Relaxed crystal structures

Ta3SiBi2 (P4/nmm), relaxed in r2SCAN+rVV10:
{"group": "P4/nmm", "origin": 2, "cell": {"a": 3.456, "c": 22.153}, "sites": [["Ta", "2c", 0.25, 0.25, 0.0879], ["Ta", "2c", 0.25, 0.25, 0.4643], ["Ta", "2c", 0.25, 0.25, 0.6009], ["Si", "2a", 0.75, 0.25, 0], ["Bi", "2c", 0.25, 0.25, 0.3198], ["Bi", "2c", 0.25, 0.25, 0.8288]]}

Ta3SiBi2 (Cmce), relaxed in r2SCAN+rVV10:
{"group": "Cmce", "cell": {"a": 26.904, "b": 6.264, "c": 6.268}, "sites": [["Ta", "8f", 0, 0.1639, 0.664], ["Ta", "16g", 0.0899, 0.3314, 0.8314], ["Si", "8d", 0.047, 0, 0], ["Bi", "8d", 0.1675, 0, 0], ["Bi", "8d", 0.3172, 0, 0]]}

Ta3SiBi2 (C2/m), relaxed in r2SCAN+rVV10:
{"group": "C2/m", "cell": {"a": 8.636, "b": 4.938, "c": 13.075, "beta": 110.65}, "sites": [["Ta", "4i", 0.783, 0, 0.065], ["Ta", "4i", 0.1739, 0, 0.181], ["Ta", "4i", 0.4932, 0, 0.1687], ["Si", "4g", 0, 0.2473, 0], ["Bi", "4i", 0.8993, 0, 0.3011], ["Bi", "4i", 0.3034, 0, 0.444]]}

Ta3SiBi2 (C2/m), relaxed in r2SCAN+rVV10:
{"group": "C2/m", "cell": {"a": 8.844, "b": 8.826, "c": 40.364, "beta": 92.73}, "sites": [["Ta", "4i", 0.1635, 0, 0], ["Ta", "4g", 0, 0.3363, 0], ["Ta", "8j", 0.0134, 0.1635, 0.0615], ["Ta", "4i", 0.3501, 0, 0.0615], ["Ta", "4i", 0.6768, 0, 0.0615], ["Ta", "4i", 0.1896, 0, 0.1234], ["Ta", "4i", 0.8644, 0, 0.1234], ["Ta", "8j", 0.027, 0.3372, 0.1234], ["Ta", "8j", 0.0401, 0.1725, 0.1838], ["Ta", "4i", 0.3679, 0, 0.1838], ["Ta", "4i", 0.7124, 0, 0.1838], ["Ta", "8j", 0.3002, 0.2499, 0.2304], ["Ta", "4i", 0.052, 0, 0.2374], ["Ta", "4i", 0.5518, 0, 0.2374], ["Si", "8j", 0.2568, 0.25, 0.031], ["Si", "8j", 0.2703, 0.25, 0.093], ["Si", "8j", 0.2841, 0.25, 0.1561], ["Bi", "4i", 0.3169, 0, 0.2893], ["Bi", "4i", 0.8093, 0, 0.2893], ["Bi", "8j", 0.0628, 0.2462, 0.2894], ["Bi", "4i", 0.0959, 0, 0.3715], ["Bi", "4i", 0.5954, 0, 0.3715], ["Bi", "8j", 0.3361, 0.2503, 0.3874], ["Bi", "4i", 0.1014, 0, 0.4475], ["Bi", "4i", 0.6007, 0, 0.4475], ["Bi", "8j", 0.3673, 0.2504, 0.4636]]}

Ta3SiBi2 (Cm), relaxed in r2SCAN+rVV10:
{"group": "Cm", "cell": {"a": 8.818, "b": 5.023, "c": 81.234, "beta": 88.03}, "sites": [["Ta", "2a", 0.335, 0, 0], ["Ta", "2a", 0.6689, 0, -0.0012], ["Ta", "2a", -0.0027, 0, 0.0127], ["Ta", "2a", 0.4915, 0, 0.0314], ["Ta", "4b", 0.2416, 0.2503, 0.0313], ["Ta", "2a", -0.0141, 0, 0.0499], ["Ta", "2a", 0.3178, 0, 0.0642], ["Ta", "2a", 0.6456, 0, 0.0641], ["Ta", "2a", -0.0251, 0, 0.0835], ["Ta", "2a", 0.4691, 0, 0.1015], ["Ta", "2a", 0.1272, 0, 0.1186], ["Ta", "2a", 0.8007, 0, 0.1186], ["Ta", "2a", 0.4586, 0, 0.1363], ["Ta", "2a", -0.0472, 0, 0.1546], ["Ta", "2a", 0.2845, 0, 0.1721], ["Ta", "2a", 0.6101, 0, 0.1721], ["Ta", "2a", -0.0581, 0, 0.1897], ["Ta", "2a", 0.4361, 0, 0.208], ["Ta", "2a", 0.0933, 0, 0.2255], ["Ta", "2a", 0.7676, 0, 0.2255], ["Ta", "2a", 0.425, 0, 0.2431], ["Ta", "2a", -0.0809, 0, 0.2614], ["Ta", "2a", 0.2508, 0, 0.279], ["Ta", "2a", 0.5766, 0, 0.279], ["Ta", "2a", -0.092, 0, 0.2965], ["Ta", "2a", 0.4023, 0, 0.3149], ["Ta", "2a", 0.0599, 0, 0.3324], ["Ta", "2a", 0.7334, 0, 0.3324], ["Ta", "2a", 0.3913, 0, 0.3496], ["Ta", "2a", -0.1144, 0, 0.3678], ["Ta", "2a", 0.2158, 0, 0.3869], ["Ta", "2a", 0.5435, 0, 0.3869], ["Ta", "2a", -0.1243, 0, 0.401], ["Ta", "4b", 0.1203, 0.2499, 0.4186], ["Ta", "2a", -0.1356, 0, 0.4362], ["Ta", "2a", 0.196, 0, 0.4497], ["Ta", "2a", 0.5213, 0, 0.4486], ["Si", "2a", 0.3706, 0, 0.4176], ["Si", "4b", 0.2224, 0.2499, 0.0916], ["Si", "4b", 0.2057, 0.25, 0.1454], ["Si", "4b", 0.189, 0.25, 0.1988], ["Si", "4b", 0.1721, 0.25, 0.2523], ["Si", "4b", 0.1551, 0.25, 0.3057], ["Si", "4b", 0.1382, 0.2501, 0.3594], ["Bi", "2a", -0.1575, 0, 0.4706], ["Bi", "2a", 0.1532, 0, 0.489], ["Bi", "2a", 0.5044, 0, 0.5074], ["Bi", "2a", 0.7868, 0, 0.5284], ["Bi", "2a", 0.1698, 0, 0.5486], ["Bi", "2a", 0.4452, 0, 0.5698], ["Bi", "2a", 0.8264, 0, 0.5898], ["Bi", "2a", 0.1008, 0, 0.6111], ["Bi", "2a", 0.4818, 0, 0.6311], ["Bi", "2a", 0.7559, 0, 0.6524], ["Bi", "2a", 0.1367, 0, 0.6725], ["Bi", "2a", 0.4103, 0, 0.6938], ["Bi", "2a", 0.7911, 0, 0.7138], ["Bi", "2a", 0.0645, 0, 0.7352], ["Bi", "2a", 0.4452, 0, 0.7552], ["Bi", "2a", 0.7187, 0, 0.7766], ["Bi", "2a", 0.0993, 0, 0.7966], ["Bi", "2a", 0.3732, 0, 0.818], ["Bi", "2a", 0.754, 0, 0.838], ["Bi", "2a", 0.0285, 0, 0.8593], ["Bi", "2a", 0.4097, 0, 0.8793], ["Bi", "2a", 0.6857, 0, 0.9004], ["Bi", "2a", 0.0672, 0, 0.9206], ["Bi", "2a", 0.3517, 0, 0.9414], ["Bi", "2a", 0.7, 0, 0.9598], ["Bi", "2a", 0.0131, 0, 0.978]]}

Ta3SiBi2 (C2), relaxed in r2SCAN+rVV10:
{"group": "C2", "cell": {"a": 14.403, "b": 5.084, "c": 45.267, "beta": 92.48}, "sites": [["Ta", "4c", 0.9954, 0.1987, 0.0295], ["Ta", "4c", 0.0927, 0.7285, 0.0025], ["Ta", "4c", 0.1777, 0.9547, 0.0603], ["Ta", "4c", 0.8195, -0.0252, 0.0547], ["Ta", "4c", 0.9944, 0.7169, 0.0648], ["Ta", "4c", 0.2022, 0.2114, 0.0046], ["Ta", "4c", 1.018, 0.7013, 0.1909], ["Ta", "4c", 0.1127, 0.234, 0.1617], ["Ta", "4c", 0.2034, 0.4647, 0.2205], ["Ta", "4c", 0.8407, 0.4826, 0.217], ["Ta", "4c", 1.0182, 0.2244, 0.2229], ["Ta", "4c", 0.2235, 0.7067, 0.1642], ["Ta", "4c", 0.0246, 0.6997, 0.1308], ["Ta", "4c", 0.9279, 0.2307, 0.158], ["Ta", "4c", 0.8434, 0.457, 0.1002], ["Ta", "4c", 0.2017, 0.4719, 0.1057], ["Ta", "4c", 0.0257, 0.2177, 0.0955], ["Ta", "4c", 0.8195, 0.7092, 0.1567], ["Si", "4c", 0.1374, 0.4485, 0.0515], ["Si", "4c", 0.8444, 0.4804, 0.042], ["Si", "4c", 0.1642, 0.9659, 0.2092], ["Si", "4c", 0.8683, -0.0171, 0.2033], ["Si", "4c", 0.8827, 0.95, 0.1092], ["Si", "4c", 0.1758, -0.0222, 0.1181], ["Bi", "4c", 0.3635, 0.6687, 0.2714], ["Bi", "4c", 0.0354, 0.709, 0.2585], ["Bi", "4c", 0.2063, 0.1386, 0.2725], ["Bi", "4c", 0.4207, 1.1067, 0.3251], ["Bi", "4c", 0.2456, 0.4117, 0.3389], ["Bi", "4c", 0.1067, 0.9716, 0.3577], ["Bi", "4c", -0.0234, 0.3683, 0.3849], ["Bi", "4c", 0.8317, 0.966, 0.4041], ["Bi", "4c", 0.7005, 0.4061, 0.4211], ["Bi", "4c", 0.5727, 1.0008, 0.4513], ["Bi", "4c", 0.4428, 0.4576, 0.4687], ["Bi", "4c", 0.3083, 0.995, 0.4891]]}

Ta3SiBi2 (C2/m), relaxed in r2SCAN+rVV10:
{"group": "C2/m", "cell": {"a": 8.837, "b": 5.047, "c": 75.054, "beta": 90.23}, "sites": [["Ta", "4i", 0.3373, 0, 0], ["Ta", "4i", 0.0007, 0, 0.019], ["Ta", "4i", 0.5012, 0, 0.0387], ["Ta", "4i", 0.1646, 0, 0.0577], ["Ta", "4i", 0.8391, 0, 0.0577], ["Ta", "4i", 0.5024, 0, 0.0766], ["Ta", "4i", 0.0029, 0, 0.0963], ["Ta", "4i", 0.3409, 0, 0.1154], ["Ta", "4i", 0.667, 0, 0.1154], ["Ta", "4i", 0.0055, 0, 0.1339], ["Ta", "4i", 0.5057, 0, 0.1535], ["Ta", "4i", 0.17, 0, 0.174], ["Ta", "4i", 0.8416, 0, 0.1742], ["Ta", "4i", 0.5071, 0, 0.1896], ["Ta", "4i", 0.0065, 0, 0.2091], ["Ta", "8j", 0.2569, 0.2506, 0.2095], ["Ta", "4i", 0.5061, 0, 0.2299], ["Si", "8j", 0.251, 0.25, 0.0288], ["Si", "8j", 0.2527, 0.25, 0.0865], ["Si", "8j", 0.2556, 0.2501, 0.1445], ["Bi", "4i", 0.1733, 0, 0.2448], ["Bi", "4i", 0.5017, 0, 0.27], ["Bi", "4i", 0.8551, 0, 0.2876], ["Bi", "4i", 0.1444, 0, 0.3111], ["Bi", "4i", 0.5288, 0, 0.332], ["Bi", "4i", 0.8089, 0, 0.3556], ["Bi", "4i", 0.1942, 0, 0.3766], ["Bi", "4i", 0.4741, 0, 0.4], ["Bi", "4i", 0.8604, 0, 0.4213], ["Bi", "4i", 0.14, 0, 0.4447], ["Bi", "4i", 0.5272, 0, 0.466], ["Bi", "4i", 0.8064, 0, 0.4894]]}

Ta10Si3 (Fmmm), no spin, relaxed in r2SCAN+rVV10:
{"group": "Fmmm", "cell": {"a": 8.914, "b": 5.101, "c": 19.09}, "sites": [["Si", "4b", 0, 0, 0.5], ["Ta", "8e", 0.25, 0.25, 0], ["Ta", "8i", 0, 0, 0.0735], ["Ta", "16n", 0.3372, 0, 0.1332], ["Ta", "8i", 0, 0, 0.2132], ["Si", "8f", 0.25, 0.25, 0.25]]}

Ta3SiBi2 (Cm), relaxed in r2SCAN+rVV10:
{"group": "Cm", "cell": {"a": 8.771, "b": 4.997, "c": 75.58, "beta": 93.17}, "sites": [["Ta", "2a", 0.335, 0, 0], ["Ta", "2a", 0.6677, 0, -0.0013], ["Ta", "2a", 0.008, 0, 0.0136], ["Ta", "2a", 0.5177, 0, 0.0339], ["Ta", "4b", 0.2678, 0.2503, 0.0339], ["Ta", "2a", 0.0275, 0, 0.054], ["Ta", "2a", 0.3711, 0, 0.0694], ["Ta", "2a", 0.6992, 0, 0.0693], ["Ta", "2a", 0.0445, 0, 0.0901], ["Ta", "2a", 0.5537, 0, 0.1097], ["Ta", "2a", 0.2262, 0, 0.1282], ["Ta", "2a", 0.899, 0, 0.1281], ["Ta", "2a", 0.5718, 0, 0.1471], ["Ta", "2a", 0.0812, 0, 0.167], ["Ta", "2a", 0.4271, 0, 0.1859], ["Ta", "2a", 0.7534, 0, 0.1859], ["Ta", "2a", 0.0993, 0, 0.2048], ["Ta", "2a", 0.6088, 0, 0.2247], ["Ta", "2a", 0.2809, 0, 0.2436], ["Ta", "2a", 0.9544, 0, 0.2436], ["Ta", "2a", 0.6267, 0, 0.2625], ["Ta", "2a", 0.1362, 0, 0.2824], ["Ta", "2a", 0.482, 0, 0.3013], ["Ta", "2a", 0.8084, 0, 0.3013], ["Ta", "2a", 0.1539, 0, 0.3202], ["Ta", "2a", 0.6641, 0, 0.3401], ["Ta", "2a", 0.3352, 0, 0.3591], ["Ta", "2a", 1.0092, 0, 0.359], ["Ta", "2a", 0.6798, 0, 0.3775], ["Ta", "2a", 0.1935, 0, 0.3977], ["Ta", "2a", 0.5445, 0, 0.4166], ["Ta", "2a", 0.8655, 0, 0.4176], ["Ta", "2a", 0.169, 0, 0.4342], ["Ta", "2a", 0.4536, 0, 0.4512], ["Ta", "2a", 0.7714, 0, 0.451], ["Si", "4b", 0.2987, 0.25, 0.099], ["Si", "4b", 0.3265, 0.25, 0.157], ["Si", "4b", 0.354, 0.25, 0.2147], ["Si", "4b", 0.3814, 0.25, 0.2724], ["Si", "4b", 0.4089, 0.2497, 0.3301], ["Si", "4b", 0.436, 0.2522, 0.388], ["Bi", "2a", 0.0963, 0, 0.4705], ["Bi", "2a", 0.4137, 0, 0.4913], ["Bi", "2a", 0.7839, 0, 0.5114], ["Bi", "2a", 0.0849, 0, 0.5339], ["Bi", "2a", 0.4836, 0, 0.5559], ["Bi", "2a", 0.7782, 0, 0.5787], ["Bi", "2a", 0.1753, 0, 0.6005], ["Bi", "2a", 0.4685, 0, 0.6234], ["Bi", "2a", 0.8651, 0, 0.6452], ["Bi", "2a", 0.1575, 0, 0.6683], ["Bi", "2a", 0.5537, 0, 0.6899], ["Bi", "2a", 0.8455, 0, 0.7132], ["Bi", "2a", 0.2414, 0, 0.7348], ["Bi", "2a", 0.5333, 0, 0.758], ["Bi", "2a", 0.9293, 0, 0.7796], ["Bi", "2a", 0.2216, 0, 0.8028], ["Bi", "2a", 0.6178, 0, 0.8245], ["Bi", "2a", 0.9108, 0, 0.8475], ["Bi", "2a", 0.3077, 0, 0.8692], ["Bi", "2a", 0.6021, 0, 0.8921], ["Bi", "2a", -0.0011, 0, 0.9139], ["Bi", "2a", 0.3011, 0, 0.9364], ["Bi", "2a", 0.6643, 0, 0.9564], ["Bi", "2a", 0.9931, 0, 0.9763]]}

Ta4SiBi2 (I4/mcm), no spin, relaxed in r2SCAN+rVV10:
{"group": "I4/mcm", "cell": {"a": 10.566, "c": 4.884}, "sites": [["Ta", "16k", 0.0861, 0.1993, 0], ["Si", "4a", 0, 0, 0.25], ["Bi", "8h", 0.1335, 0.6335, 0]]}

Ta10Si3Bi6 (C2), no spin, relaxed in r2SCAN+rVV10:
{"group": "C2", "cell": {"a": 14.549, "b": 5.011, "c": 47.923, "beta": 84.21}, "sites": [["Ta", "4c", 0.7418, 0.72, 0.0482], ["Ta", "4c", 0.6328, 0.2502, 0.0739], ["Ta", "4c", 0.5728, 0.4768, 0.0188], ["Ta", "4c", 0.9303, 0.4953, 0.0242], ["Ta", "4c", 0.7592, 0.2383, 0.0148], ["Ta", "4c", 0.5243, 0.7344, 0.0719], ["Ta", "4c", 0.7069, 0.7209, 0.1041], ["Ta", "4c", 0.8152, 0.2497, 0.0788], ["Ta", "4c", 0.8757, 0.4756, 0.133], ["Ta", "4c", 0.5172, 0.4963, 0.1282], ["Ta", "4c", 0.6891, 0.2391, 0.1379], ["Ta", "4c", 0.9243, 0.7341, 0.0806], ["Ta", "4c", 0.6854, 0.2228, 0.2014], ["Ta", "4c", 0.5735, 0.7428, 0.2232], ["Ta", "4c", 0.5175, 0.9729, 0.1723], ["Ta", "4c", 0.8772, -0.012, 0.1773], ["Ta", "4c", 0.7044, 0.7391, 0.1667], ["Ta", "4c", 0.4682, 0.234, 0.2259], ["Ta", "4c", 0.7584, 0.7491, 0.2271], ["Ta", "4c", 0.8609, 0.2393, 0.2326], ["Si", "4c", 0.6103, 0.9708, 0.0272], ["Si", "4c", 0.8984, 0.0015, 0.0364], ["Si", "4c", 0.8376, 0.97, 0.1255], ["Si", "4c", 0.5505, 0.0001, 0.1165], ["Si", "4c", 0.5563, 0.4618, 0.1789], ["Si", "4c", 0.8423, 0.4903, 0.1873], ["Bi", "4c", 0.649, 0.2488, 0.2618], ["Bi", "4c", 0.8358, 0.7318, 0.2804], ["Bi", "4c", 0.9773, 0.2352, 0.2802], ["Bi", "4c", 0.6379, 0.7575, 0.3312], ["Bi", "4c", 0.7552, 0.2509, 0.3447], ["Bi", "4c", 0.9127, 0.7637, 0.3654], ["Bi", "4c", 0.0157, 0.2502, 0.3862], ["Bi", "4c", 0.1739, 0.7772, 0.406], ["Bi", "4c", 0.2909, 0.2615, 0.4208], ["Bi", "4c", 0.4257, 0.8104, 0.4538], ["Bi", "4c", 0.5408, 0.2994, 0.4689], ["Bi", "4c", 0.6977, 0.817, 0.4904]]}

Ta3SiBi2 (P1), relaxed in r2SCAN+rVV10:
{"group": "P1", "cell": {"a": 7.652, "b": 5.045, "c": 50.118, "alpha": 87.72, "beta": 80.95, "gamma": 70.7}, "sites": [["Ta", "1a", 0.459, 0.9905, 0.0463], ["Ta", "1a", 0.5261, 0.4937, 0.9535], ["Ta", "1a", 0.2315, 0.6236, 0.0712], ["Ta", "1a", 0.7542, 0.9196, 0.9287], ["Ta", "1a", 0.1323, 0.9227, 0.018], ["Ta", "1a", 0.8526, 0.0763, 0.9819], ["Ta", "1a", 0.8433, 0.5843, 0.0233], ["Ta", "1a", 0.1411, 0.4535, 0.9764], ["Ta", "1a", 0.5053, 0.4996, 0.0142], ["Ta", "1a", 0.4793, 1.0239, 0.9857], ["Ta", "1a", 0.0165, 0.2173, 0.0691], ["Ta", "1a", 0.9697, 0.2958, 0.9307], ["Ta", "1a", 0.3689, 0.0134, 0.1002], ["Ta", "1a", 0.6165, 0.4711, 0.8996], ["Ta", "1a", 0.5951, 0.4398, 0.076], ["Ta", "1a", 0.3899, 0.103, 0.9239], ["Ta", "1a", 0.6961, 0.5954, 0.1273], ["Ta", "1a", 0.2909, 0.4009, 0.8716], ["Ta", "1a", 0.9801, -0.0256, 0.1234], ["Ta", "1a", 0.0037, 1.0626, 0.8766], ["Ta", "1a", 0.3207, 0.5479, 0.1339], ["Ta", "1a", 0.6644, 0.9786, 0.867], ["Ta", "1a", 0.8136, 0.8154, 0.0773], ["Ta", "1a", 0.1735, 0.697, 0.9222], ["Ta", "1a", 0.2765, 0.5152, 0.1967], ["Ta", "1a", 0.6946, 0.9695, 0.8059], ["Ta", "1a", 0.019, 0.1701, 0.2146], ["Ta", "1a", 0.9312, 0.3781, 0.785], ["Ta", "1a", 0.9586, 0.4447, 0.1654], ["Ta", "1a", 0.0194, 0.5466, 0.834], ["Ta", "1a", 0.6757, 0.0973, 0.1708], ["Ta", "1a", 0.3037, 0.9257, 0.8289], ["Ta", "1a", 0.33, 0.0324, 0.1606], ["Ta", "1a", 0.6446, 0.4994, 0.8393], ["Ta", "1a", 0.8111, 0.7503, 0.217], ["Ta", "1a", 0.142, 0.7656, 0.7826], ["Ta", "1a", 0.4094, -0.031, 0.2198], ["Ta", "1a", 0.5609, 0.5724, 0.7808], ["Ta", "1a", 0.359, 0.1679, 0.7754], ["Si", "1a", 0.6101, 0.3543, 0.2194], ["Si", "1a", 0.2031, 0.3779, 0.026], ["Si", "1a", 0.7816, 0.6089, 0.9737], ["Si", "1a", 0.7763, 0.1193, 0.035], ["Si", "1a", 0.2085, 0.9304, 0.9648], ["Si", "1a", 0.6208, 0.1299, 0.1208], ["Si", "1a", 0.3627, 0.8558, 0.879], ["Si", "1a", 0.0536, 0.4469, 0.1122], ["Si", "1a", 0.9342, 0.5967, 0.8877], ["Si", "1a", 0.0333, 0.8912, 0.1726], ["Si", "1a", 0.9444, 1.0749, 0.8277], ["Si", "1a", 0.5914, 0.6355, 0.179], ["Si", "1a", 0.3758, 0.3955, 0.8192], ["Bi", "1a", 0.127, 0.7013, 0.2534], ["Bi", "1a", 0.7951, 0.9765, 0.7479], ["Bi", "1a", 0.5315, 0.9901, 0.2717], ["Bi", "1a", 0.4253, 0.6643, 0.7293], ["Bi", "1a", 0.7987, 0.3723, 0.2714], ["Bi", "1a", 0.1411, 0.326, 0.7297], ["Bi", "1a", 0.0734, 0.1715, 0.316], ["Bi", "1a", 0.846, 0.3121, 0.6815], ["Bi", "1a", 0.3112, 0.5085, 0.3287], ["Bi", "1a", 0.6087, 0.9769, 0.6684], ["Bi", "1a", 0.5745, 0.9516, 0.3506], ["Bi", "1a", 0.3348, 0.5439, 0.6476], ["Bi", "1a", 0.8124, 0.2551, 0.3699], ["Bi", "1a", 0.1013, 0.239, 0.6275], ["Bi", "1a", 0.0866, 0.6985, 0.3879], ["Bi", "1a", 0.8282, 0.7966, 0.6089], ["Bi", "1a", 0.3329, -0.0003, 0.4061], ["Bi", "1a", 0.5774, 0.4946, 0.5923], ["Bi", "1a", 0.5746, 0.4673, 0.4321], ["Bi", "1a", 0.3389, 0.026, 0.5653], ["Bi", "1a", 0.8276, 0.7589, 0.4475], ["Bi", "1a", 0.0872, 0.733, 0.5499], ["Bi", "1a", 0.0767, 0.2226, 0.4709], ["Bi", "1a", 0.8347, 0.2706, 0.5269], ["Bi", "1a", 0.323, 0.52, 0.489], ["Bi", "1a", 0.5914, 0.9711, 0.5083]]}

Ta3SiBi2 (P1), no spin, relaxed in r2SCAN+rVV10:
{"group": "P1", "cell": {"a": 7.68, "b": 5.029, "c": 50.338, "alpha": 87.59, "beta": 80.2, "gamma": 70.53}, "sites": [["Ta", "1a", 0.459, 0.9905, 0.0463], ["Ta", "1a", 0.5345, 0.4815, 0.954], ["Ta", "1a", 0.2425, 0.6074, 0.0711], ["Ta", "1a", 0.764, 0.909, 0.9293], ["Ta", "1a", 0.1339, 0.9175, 0.0189], ["Ta", "1a", 0.8623, 0.0592, 0.9818], ["Ta", "1a", 0.841, 0.5878, 0.0232], ["Ta", "1a", 0.1472, 0.4441, 0.9773], ["Ta", "1a", 0.508, 0.4921, 0.0145], ["Ta", "1a", 0.4857, 1.013, 0.9862], ["Ta", "1a", 0.0093, 0.211, 0.0694], ["Ta", "1a", 0.9813, 0.2828, 0.9312], ["Ta", "1a", 0.3691, -0.014, 0.1002], ["Ta", "1a", 0.6285, 0.4594, 0.9003], ["Si", "1a", 0.6056, 0.4843, 0.0719], ["Ta", "1a", 0.4006, 0.0917, 0.9247], ["Ta", "1a", 0.7012, 0.5498, 0.1261], ["Ta", "1a", 0.3052, 0.3895, 0.8724], ["Ta", "1a", 0.9856, -0.0475, 0.1231], ["Ta", "1a", 0.0174, 1.0493, 0.8772], ["Ta", "1a", 0.3267, 0.5111, 0.1327], ["Ta", "1a", 0.6787, 0.9656, 0.8678], ["Ta", "1a", 0.8184, 0.808, 0.0775], ["Ta", "1a", 0.1839, 0.6853, 0.9231], ["Ta", "1a", 0.2873, 0.4843, 0.1936], ["Ta", "1a", 0.7152, 0.9544, 0.8069], ["Ta", "1a", 0.0572, 0.1118, 0.2146], ["Ta", "1a", 0.9517, 0.3639, 0.7859], ["Ta", "1a", 0.9649, 0.4106, 0.165], ["Ta", "1a", 0.0384, 0.5307, 0.8347], ["Ta", "1a", 0.6815, 0.0587, 0.1704], ["Ta", "1a", 0.3214, 0.9113, 0.8299], ["Ta", "1a", 0.3393, -0.0094, 0.1604], ["Ta", "1a", 0.662, 0.4854, 0.8402], ["Ta", "1a", 0.8463, 0.7068, 0.217], ["Ta", "1a", 0.1636, 0.7509, 0.7835], ["Ta", "1a", 0.426, -0.0695, 0.218], ["Ta", "1a", 0.5826, 0.5572, 0.7819], ["Ta", "1a", 0.3807, 0.1528, 0.7766], ["Ta", "1a", 0.6301, 0.3168, 0.2229], ["Si", "1a", 0.2022, 0.3765, 0.0268], ["Si", "1a", 0.7887, 0.5956, 0.974], ["Si", "1a", 0.7779, 0.1175, 0.0352], ["Si", "1a", 0.2176, 0.9187, 0.9656], ["Si", "1a", 0.6226, 0.0892, 0.1216], ["Si", "1a", 0.3756, 0.8449, 0.8799], ["Si", "1a", 0.0575, 0.426, 0.1116], ["Si", "1a", 0.9472, 0.5837, 0.8883], ["Si", "1a", 0.0381, 0.8594, 0.1721], ["Si", "1a", 0.9629, 1.06, 0.8285], ["Si", "1a", 0.6063, 0.5938, 0.179], ["Si", "1a", 0.3955, 0.3801, 0.8202], ["Bi", "1a", 0.1916, 0.5359, 0.2516], ["Bi", "1a", 0.8191, 0.9553, 0.7489], ["Bi", "1a", 0.5561, 0.8237, 0.2694], ["Bi", "1a", 0.4519, 0.6406, 0.7305], ["Bi", "1a", 0.8382, 0.1819, 0.2693], ["Bi", "1a", 0.1681, 0.2983, 0.7309], ["Bi", "1a", 0.1288, 0.1591, 0.3174], ["Bi", "1a", 0.8789, 0.2972, 0.6825], ["Bi", "1a", 0.3631, 0.4949, 0.3307], ["Bi", "1a", 0.6431, 0.9613, 0.6696], ["Bi", "1a", 0.6377, 0.9253, 0.3515], ["Bi", "1a", 0.3697, 0.5306, 0.6485], ["Bi", "1a", 0.8682, 0.2339, 0.3712], ["Bi", "1a", 0.1395, 0.2217, 0.6287], ["Bi", "1a", 0.1424, 0.6742, 0.3901], ["Bi", "1a", 0.865, 0.7823, 0.6101], ["Bi", "1a", 0.3893, -0.0204, 0.4066], ["Bi", "1a", 0.6185, 0.4769, 0.5934], ["Bi", "1a", 0.6283, 0.4455, 0.4336], ["Bi", "1a", 0.3789, 0.0107, 0.5665], ["Bi", "1a", 0.8754, 0.7421, 0.449], ["Bi", "1a", 0.1314, 0.7141, 0.5511], ["Bi", "1a", 0.1278, 0.2019, 0.4722], ["Bi", "1a", 0.8795, 0.2539, 0.5278], ["Bi", "1a", 0.3693, 0.5039, 0.4902], ["Bi", "1a", 0.6378, 0.9523, 0.5098]]}

Ta37Si13 (Cmm2), no spin, relaxed in r2SCAN+rVV10:
{"group": "Cmm2", "cell": {"a": 8.817, "b": 5.093, "c": 36.68}, "sites": [["Ta", "4d", 0.335, 0, 0], ["Ta", "2a", 0, 0, 0.0351], ["Ta", "2b", 0, 0.5, 0.0748], ["Ta", "4c", 0.25, 0.25, 0.0746], ["Ta", "2a", 0, 0, 0.1158], ["Ta", "4d", 0.336, 0, 0.1472], ["Ta", "2a", 0, 0, 0.1896], ["Ta", "2b", 0, 0.5, 0.2294], ["Ta", "4d", 0.1632, 0, 0.2671], ["Ta", "2b", 0, 0.5, 0.3061], ["Ta", "2a", 0, 0, 0.3462], ["Ta", "4d", 0.3372, 0, 0.385], ["Ta", "2a", 0, 0, 0.4237], ["Ta", "2b", 0, 0.5, 0.4639], ["Ta", "4d", 0.1627, 0, 0.5026], ["Ta", "2b", 0, 0.5, 0.5414], ["Ta", "2a", 0, 0, 0.5816], ["Ta", "4d", 0.3373, 0, 0.6203], ["Ta", "2a", 0, 0, 0.6591], ["Ta", "2b", 0, 0.5, 0.6993], ["Ta", "4d", 0.1629, 0, 0.7381], ["Ta", "2b", 0, 0.5, 0.776], ["Ta", "2a", 0, 0, 0.8155], ["Ta", "4d", 0.3368, 0, 0.858], ["Ta", "2a", 0, 0, 0.8888], ["Ta", "4c", 0.25, 0.25, 0.9279], ["Ta", "2a", 0, 0, 0.9652], ["Si", "2b", 0, 0.5, 0.9273], ["Si", "4c", 0.25, 0.25, 0.2076], ["Si", "4c", 0.25, 0.25, 0.3261], ["Si", "4c", 0.25, 0.25, 0.4438], ["Si", "4c", 0.25, 0.25, 0.5615], ["Si", "4c", 0.25, 0.25, 0.6792], ["Si", "4c", 0.25, 0.25, 0.7975]]}

Ta3SiBi2 (P-1), relaxed in r2SCAN+rVV10:
{"group": "P-1", "cell": {"a": 3.4, "b": 6.87, "c": 45.845, "alpha": 94.05, "beta": 92.1, "gamma": 90.04}, "sites": [["Ta", "2i", 0.1281, 0.2345, 0.255], ["Ta", "2i", 0.1533, 0.6337, 0.3027], ["Ta", "2i", 0.1639, 0.1498, 0.327], ["Ta", "2i", 0.1863, 0.7841, 0.3711], ["Ta", "2i", 0.2008, 0.4006, 0.4007], ["Ta", "2i", 0.2377, 0.9349, 0.475], ["Ta", "2i", 0.2523, 0.3463, 0.5047], ["Ta", "2i", 0.2746, 0.7529, 0.5495], ["Ta", "2i", 0.287, 0.2648, 0.5746], ["Ta", "2i", 0.3091, 0.8998, 0.6193], ["Ta", "2i", 0.3236, 0.5157, 0.6493], ["Ta", "2i", 0.364, 1.0434, 0.7226], ["Si", "2i", 0.2103, 0.0269, 0.4202], ["Si", "2i", 0.228, 0.5434, 0.4557], ["Si", "2i", 0.3331, 0.1411, 0.6681], ["Si", "2i", 0.3513, 0.6653, 0.7038], ["Bi", "2i", -0.1209, 1.0681, 0.9486], ["Bi", "2i", 0.1186, 0.1579, 0.1207], ["Bi", "2i", 0.204, 0.381, 0.182], ["Bi", "2i", 0.1069, 0.7094, -0.0097], ["Bi", "2i", 0.3651, 0.4192, 0.7545], ["Bi", "2i", 0.4025, 0.9977, 0.7891], ["Bi", "2i", 0.0499, 0.4674, 0.9205], ["Bi", "2i", 0.0378, 0.2585, 0.8594]]}

Ta3Si (Pnma), no spin, relaxed in r2SCAN+rVV10:
{"group": "Pnma", "cell": {"a": 6.86, "b": 3.427, "c": 11.32}, "sites": [["Ta", "4c", 0.4465, 0.25, 0.8996], ["Ta", "4c", 0.8442, 0.25, 0.0191], ["Ta", "4c", 0.2289, 0.25, 0.1998], ["Si", "4c", 0.0646, 0.25, 0.8217]]}
